Relaxed structures from a DFT study of one Bi atom on free-standing pristine monolayer 1H-MoS2

They can include metastable forms and reference structures, such as a clean host or a free molecule. Learned potentials proposed many of the starting structures, and made any amorphous part.

A slab (BiMo27S54, net moment 1 μB), relaxed in r2SCAN+rVV10:
82
Lattice="14.2758 8.2421 0 -14.2758 8.2421 0 0 0 17" pbc="T T F"
S -6.347 3.664 5.711
S -3.176 3.678 5.695
S 0.004 3.672 5.705
S 3.174 3.663 5.715
S 6.346 3.663 5.715
S -11.104 6.41 5.717
S -7.932 6.411 5.715
S -4.76 6.414 5.713
S -1.585 6.41 5.715
S 1.588 6.413 5.715
S 4.759 6.41 5.715
S 7.931 6.409 5.715
S -12.679 9.154 5.7
S -9.514 9.157 5.715
S -6.345 9.158 5.716
S -3.172 9.157 5.715
S 0 9.156 5.716
S 3.172 9.157 5.716
S 6.34 9.157 5.713
S 9.502 9.152 5.693
S 12.693 9.154 5.721
S -4.76 11.902 5.715
S -1.586 11.904 5.716
S 1.588 11.902 5.715
S 4.757 11.905 5.715
S -3.177 14.645 5.708
S 0.006 14.645 5.705
Mo 11.074 10.087 7.236
Mo 0.029 1.838 7.256
Mo -7.932 4.579 7.27
Mo -4.758 4.58 7.266
Mo -1.588 4.572 7.264
Mo 1.587 4.582 7.27
Mo 4.76 4.579 7.271
Mo -12.694 7.329 7.27
Mo -9.517 7.327 7.272
Mo -6.346 7.326 7.271
Mo -3.173 7.326 7.271
Mo 0.001 7.325 7.272
Mo 3.174 7.326 7.272
Mo 6.345 7.326 7.271
Mo 9.521 7.332 7.266
Mo -11.103 10.069 7.268
Mo -7.93 10.074 7.272
Mo -4.758 10.072 7.273
Mo -1.586 10.071 7.272
Mo 1.586 10.072 7.273
Mo 4.758 10.074 7.272
Mo 7.931 10.071 7.265
Mo -6.344 12.82 7.272
Mo -3.176 12.819 7.271
Mo 0.004 12.821 7.27
Mo 3.172 12.82 7.272
Mo -1.58 15.541 7.264
S -1.585 0.916 8.805
S 1.584 0.918 8.829
S -6.344 3.662 8.824
S -3.177 3.651 8.818
S 0.004 3.66 8.824
S 3.173 3.663 8.826
S 6.346 3.664 8.829
S -11.106 6.413 8.828
S -7.932 6.409 8.828
S -4.759 6.408 8.826
S -1.588 6.403 8.824
S 1.587 6.411 8.829
S 4.76 6.41 8.829
S 7.936 6.415 8.825
S -9.517 9.158 8.828
S -6.345 9.157 8.829
S -3.172 9.156 8.829
S -0.001 9.156 8.83
S 3.173 9.157 8.829
S 6.347 9.158 8.826
S 9.526 9.166 8.82
S -4.76 11.903 8.829
S -1.586 11.904 8.827
S 1.587 11.904 8.829
S 4.759 11.906 8.828
S -3.171 14.649 8.827
S 0 14.651 8.83
Bi 12.719 9.101 11.307

A slab (BiMo27S54, net moment 1 μB), relaxed in r2SCAN+rVV10:
82
Lattice="14.2758 8.2421 0 -14.2758 8.2421 0 0 0 17" pbc="T T F"
S -1.586 0.915 5.468
S 1.584 0.915 5.468
S -6.347 3.664 5.466
S -3.174 3.665 5.466
S -0.001 3.661 5.47
S 3.172 3.665 5.465
S 6.345 3.664 5.466
S -11.106 6.412 5.469
S -7.933 6.412 5.467
S -4.76 6.411 5.466
S -1.587 6.409 5.467
S 1.585 6.409 5.467
S 4.758 6.411 5.466
S 7.931 6.412 5.467
S 11.104 6.412 5.469
S -9.517 9.158 5.465
S -6.345 9.158 5.466
S -3.174 9.157 5.466
S -0.001 9.156 5.466
S 3.171 9.157 5.466
S 6.343 9.158 5.466
S 9.515 9.158 5.465
S -4.758 11.906 5.467
S -1.588 11.904 5.465
S 1.586 11.904 5.465
S 4.756 11.906 5.467
S -0.001 14.654 5.468
Mo -3.176 1.833 7.019
Mo -0.001 1.83 7.028
Mo 3.174 1.833 7.019
Mo -7.933 4.58 7.023
Mo -4.761 4.58 7.022
Mo -1.588 4.578 7.025
Mo 1.586 4.578 7.025
Mo 4.759 4.58 7.022
Mo 7.931 4.58 7.023
Mo -12.692 7.327 7.027
Mo -9.519 7.328 7.024
Mo -6.346 7.327 7.023
Mo -3.174 7.326 7.023
Mo -0.001 7.325 7.023
Mo 3.172 7.326 7.023
Mo 6.344 7.327 7.023
Mo 9.517 7.328 7.024
Mo 12.69 7.327 7.027
Mo -7.931 10.075 7.022
Mo -4.759 10.074 7.023
Mo -1.587 10.072 7.022
Mo 1.585 10.072 7.022
Mo 4.757 10.074 7.023
Mo 7.929 10.075 7.022
Mo -3.172 12.821 7.024
Mo -0.001 12.818 7.018
Mo 3.17 12.821 7.024
S -1.589 0.917 8.583
S 1.587 0.917 8.583
S -6.347 3.664 8.579
S -3.176 3.663 8.58
S -0.001 3.663 8.584
S 3.173 3.663 8.58
S 6.344 3.664 8.579
S -11.104 6.411 8.583
S -7.932 6.411 8.58
S -4.76 6.411 8.579
S -1.588 6.41 8.58
S 1.585 6.41 8.58
S 4.758 6.411 8.579
S 7.93 6.411 8.58
S 11.102 6.411 8.583
S -9.517 9.16 8.579
S -6.345 9.159 8.579
S -3.173 9.158 8.579
S -0.001 9.157 8.579
S 3.171 9.158 8.579
S 6.343 9.159 8.579
S 9.515 9.16 8.58
S -4.759 11.905 8.58
S -1.586 11.904 8.579
S 1.584 11.904 8.579
S 4.757 11.905 8.58
S -0.001 14.65 8.582
Bi 0.002 16.47 11.535

A slab (BiMo27S54, net moment 1 μB), relaxed in r2SCAN+rVV10:
82
Lattice="14.2758 8.2421 0 -14.2758 8.2421 0 0 0 17" pbc="T T F"
S -1.587 0.916 5.409
S 1.585 0.916 5.409
S -6.346 3.663 5.411
S -3.174 3.664 5.41
S -0.001 3.663 5.409
S 3.172 3.663 5.41
S 6.344 3.663 5.411
S -11.105 6.41 5.41
S -7.933 6.411 5.411
S -4.76 6.411 5.411
S -1.588 6.41 5.41
S 1.586 6.41 5.41
S 4.758 6.411 5.411
S 7.931 6.411 5.411
S 11.103 6.41 5.41
S -9.518 9.159 5.41
S -6.346 9.158 5.411
S -3.174 9.158 5.411
S -0.001 9.157 5.411
S 3.172 9.158 5.411
S 6.344 9.158 5.411
S 9.516 9.159 5.41
S -4.759 11.905 5.411
S -1.587 11.904 5.411
S 1.585 11.904 5.411
S 4.757 11.905 5.411
S -0.001 14.652 5.41
Mo -3.173 1.832 6.966
Mo -0.001 1.831 6.966
Mo 3.171 1.832 6.966
Mo -7.932 4.579 6.967
Mo -4.761 4.58 6.967
Mo -1.588 4.578 6.966
Mo 1.586 4.579 6.965
Mo 4.759 4.58 6.967
Mo 7.93 4.579 6.967
Mo -12.691 7.326 6.966
Mo -9.519 7.327 6.967
Mo -6.346 7.327 6.967
Mo -3.174 7.326 6.967
Mo -0.001 7.325 6.967
Mo 3.172 7.326 6.967
Mo 6.344 7.327 6.967
Mo 9.517 7.327 6.967
Mo 12.689 7.326 6.966
Mo -7.932 10.074 6.967
Mo -4.76 10.074 6.967
Mo -1.587 10.073 6.967
Mo 1.585 10.073 6.967
Mo 4.758 10.074 6.967
Mo 7.93 10.074 6.967
Mo -3.173 12.821 6.967
Mo -0.001 12.82 6.967
Mo 3.171 12.821 6.967
S -1.587 0.916 8.523
S 1.585 0.916 8.523
S -6.346 3.664 8.524
S -3.174 3.663 8.525
S -0.001 3.662 8.523
S 3.172 3.664 8.525
S 6.344 3.664 8.524
S -11.105 6.411 8.524
S -7.933 6.411 8.524
S -4.76 6.411 8.524
S -1.587 6.41 8.524
S 1.585 6.41 8.524
S 4.758 6.411 8.524
S 7.931 6.411 8.523
S 11.103 6.411 8.524
S -9.519 9.158 8.524
S -6.346 9.158 8.524
S -3.173 9.158 8.524
S -0.001 9.157 8.523
S 3.171 9.158 8.524
S 6.344 9.158 8.524
S 9.517 9.158 8.524
S -4.759 11.905 8.524
S -1.587 11.905 8.524
S 1.585 11.905 8.524
S 4.757 11.905 8.524
S -0.001 14.652 8.525
Bi -0.008 1.834 11.591

A slab (BiMo27S54, net moment 1 μB), relaxed in r2SCAN+rVV10:
82
Lattice="14.2758 8.2421 0 -14.2758 8.2421 0 0 0 17" pbc="T T F"
S 12.126 8.832 6.609
S 0.084 3.948 6.928
S -7.849 6.329 6.929
S 7.817 6.345 6.931
S -11.039 6.378 6.933
S -4.72 6.364 6.944
S 4.704 6.404 6.942
S -1.582 6.486 6.933
S 1.587 6.71 6.855
S -9.259 9.01 6.854
S -12.404 9.09 6.928
S -6.263 9.09 6.928
S 6.254 9.132 6.931
S 9.306 9.071 6.924
S -3.161 9.161 6.934
S -0.03 9.271 6.93
S 3.154 9.264 6.928
S -4.827 11.841 6.931
S -7.964 11.861 6.942
S -1.628 11.929 6.937
S 4.766 11.914 6.934
S 7.931 11.858 6.937
S 1.566 11.962 6.944
S -3.352 14.513 6.925
S -3.165 3.622 6.973
S 3.11 3.628 6.993
S -0.033 14.678 6.972
Bi -0.767 1.394 8.501
Mo 1.408 2.645 8.5
Mo -4.757 4.531 8.5
Mo 4.745 4.571 8.499
Mo -1.607 4.691 8.5
Mo 1.603 5.074 8.5
Mo -9.395 7.247 8.499
Mo 9.367 7.24 8.499
Mo -6.29 7.269 8.499
Mo -3.158 7.344 8.5
Mo 6.265 7.301 8.499
Mo -0.008 7.474 8.5
Mo 3.162 7.46 8.499
Mo -10.668 9.842 8.5
Mo 10.842 9.95 8.5
Mo -7.822 9.998 8.499
Mo -4.745 10.031 8.499
Mo 7.811 10.028 8.499
Mo -1.61 10.12 8.5
Mo 4.728 10.108 8.499
Mo 1.564 10.15 8.5
Mo -3.272 12.741 8.499
Mo -6.406 12.765 8.499
Mo -0.041 12.846 8.5
Mo 3.194 12.826 8.5
Mo 6.372 12.778 8.499
Mo -1.822 15.404 8.5
Mo 1.669 15.496 8.5
S -3.166 3.621 10.026
S 3.11 3.627 10.006
S -0.033 14.678 10.027
S 0.085 3.948 10.073
S -7.849 6.329 10.069
S 7.817 6.345 10.068
S -11.039 6.378 10.066
S -4.72 6.364 10.055
S 4.704 6.405 10.057
S -1.582 6.486 10.067
S 1.588 6.71 10.144
S -9.258 9.01 10.144
S -12.403 9.089 10.072
S -6.264 9.09 10.071
S 6.254 9.131 10.067
S 9.305 9.071 10.075
S -3.162 9.161 10.065
S -0.03 9.271 10.07
S 3.154 9.264 10.071
S -4.827 11.841 10.068
S -7.964 11.861 10.057
S -1.628 11.929 10.062
S 4.766 11.914 10.065
S 7.93 11.858 10.062
S 1.566 11.962 10.056
S -3.353 14.513 10.074
S 12.124 8.83 10.391

A slab (BiMo27S54, net moment 1 μB), relaxed in r2SCAN+rVV10:
82
Lattice="14.2758 8.2421 0 -14.2758 8.2421 0 0 0 17" pbc="T T F"
S -2.78 1.604 6.224
Bi -0.712 0.411 6.355
S 0.037 3.681 7.469
S -3.268 3.886 7.49
S -12.478 9.118 7.528
S 9.275 9.128 7.49
S 0.139 14.487 7.528
S -3.17 14.61 7.47
S -6.4 3.694 7.612
S 3.227 3.658 7.589
S -11.02 6.362 7.623
S 1.61 6.422 7.588
S 4.76 6.402 7.614
S 7.886 6.373 7.557
S -4.787 6.468 7.616
S -1.577 6.467 7.556
S -9.448 9.139 7.638
S 3.179 9.147 7.642
S -6.332 9.157 7.643
S -3.165 9.16 7.614
S 0.024 9.156 7.62
S 6.28 9.152 7.616
S -7.918 11.885 7.62
S -4.757 11.877 7.589
S -1.555 11.858 7.589
S 1.637 11.853 7.638
S -7.916 6.411 7.66
S 4.765 11.891 7.66
Mo -3.26 1.881 8.797
Mo 0.088 1.799 8.956
Mo -1.579 4.581 9.029
Mo 9.518 7.318 9.029
Mo -1.514 15.507 8.957
Mo -4.787 4.621 9.144
Mo 1.599 4.564 9.103
Mo -12.638 7.295 9.11
Mo 0.011 7.312 9.149
Mo 7.88 10.077 9.144
Mo -6.328 12.817 9.149
Mo -3.153 12.816 9.104
Mo -7.933 4.579 9.214
Mo 4.777 4.575 9.17
Mo -9.491 7.321 9.21
Mo -6.336 7.341 9.212
Mo -3.163 7.328 9.161
Mo 3.18 7.308 9.179
Mo 6.347 7.316 9.161
Mo 1.599 10.046 9.202
Mo -11.044 10.074 9.163
Mo -7.901 10.076 9.202
Mo -4.74 10.075 9.18
Mo -1.574 10.059 9.17
Mo 4.75 10.058 9.212
Mo 0.029 12.768 9.164
Mo 3.19 12.8 9.21
S -1.629 0.94 10.309
S -3.145 3.582 10.537
S 9.601 9.174 10.538
S 1.565 0.914 10.632
S -0.019 3.591 10.573
S 11.156 6.462 10.574
S -0.01 14.671 10.632
S -6.321 3.648 10.734
S 3.161 3.667 10.703
S 6.373 3.684 10.735
S -1.574 6.342 10.669
S -11.113 6.415 10.739
S -4.731 6.406 10.74
S 1.578 6.361 10.701
S 4.776 6.398 10.731
S 7.996 6.433 10.669
S -3.153 9.148 10.732
S -0.004 9.122 10.735
S 6.362 9.135 10.74
S -4.721 11.936 10.701
S -1.596 11.912 10.703
S -7.916 6.411 10.776
S 3.171 9.12 10.763
S -9.5 9.168 10.758
S -6.313 9.176 10.764
S 1.586 11.884 10.759
S 4.765 11.891 10.776

A slab (BiMo27S54, net moment 1 μB), relaxed in r2SCAN+rVV10:
82
Lattice="14.2758 8.2421 0 -14.2758 8.2421 0 0 0 17" pbc="T T F"
Bi 12.699 7.809 6.059
S -1.578 1.764 7.164
S -12.646 9.156 7.639
S 9.49 9.156 7.639
S -6.354 3.699 7.744
S 3.198 3.699 7.744
S -3.23 3.847 7.694
S 0.074 3.847 7.694
S 7.898 6.38 7.732
S -9.485 9.158 7.747
S 6.33 9.157 7.748
S -3.257 14.492 7.685
S 0.102 14.491 7.685
S 3.223 14.622 7.731
S -7.911 6.417 7.777
S 4.756 6.417 7.777
S -4.763 6.466 7.793
S -1.578 6.487 7.782
S 1.608 6.466 7.793
S -6.339 9.158 7.801
S -3.169 9.161 7.824
S 0.013 9.161 7.824
S 3.183 9.157 7.801
S -1.578 11.838 7.803
S -7.923 11.9 7.775
S -4.772 11.852 7.79
S 1.616 11.852 7.789
S 4.768 11.899 7.775
Mo -3.172 1.908 9.096
Mo 0.016 1.908 9.096
Mo -1.577 15.44 9.133
Mo 9.526 7.32 9.216
Mo 1.594 15.562 9.216
Mo 3.171 1.836 9.258
Mo -7.926 4.581 9.327
Mo -4.775 4.619 9.319
Mo -1.578 4.628 9.277
Mo 1.619 4.619 9.319
Mo 4.771 4.581 9.327
Mo -9.513 7.327 9.309
Mo 6.357 7.327 9.31
Mo -7.934 10.076 9.337
Mo 4.778 10.076 9.337
Mo 7.949 10.078 9.258
Mo -6.34 12.814 9.329
Mo -3.184 12.762 9.344
Mo 0.028 12.762 9.344
Mo 3.185 12.814 9.329
Mo -6.351 7.336 9.359
Mo -3.172 7.338 9.37
Mo 0.015 7.338 9.37
Mo 3.196 7.336 9.359
Mo -4.767 10.061 9.375
Mo -1.578 10.055 9.386
Mo 1.612 10.061 9.375
S 12.698 9.125 10.525
S 1.521 0.933 10.739
S 9.599 9.175 10.739
S -3.154 3.623 10.788
S -0.002 3.623 10.788
S -11.135 6.441 10.839
S 7.98 6.441 10.839
S 11.125 6.432 10.78
S -0.004 14.674 10.78
S 3.176 3.636 10.86
S 6.347 3.669 10.891
S -7.951 6.408 10.892
S -4.766 6.407 10.916
S -1.578 6.391 10.903
S 1.61 6.407 10.915
S 4.795 6.408 10.892
S -9.556 9.162 10.858
S -6.371 9.159 10.921
S -3.176 9.152 10.941
S 0.02 9.152 10.941
S 3.215 9.159 10.921
S 6.4 9.162 10.858
S -4.77 11.906 10.917
S -1.578 11.904 10.92
S 1.614 11.906 10.916
S 4.773 11.911 10.891
S 7.944 11.879 10.86
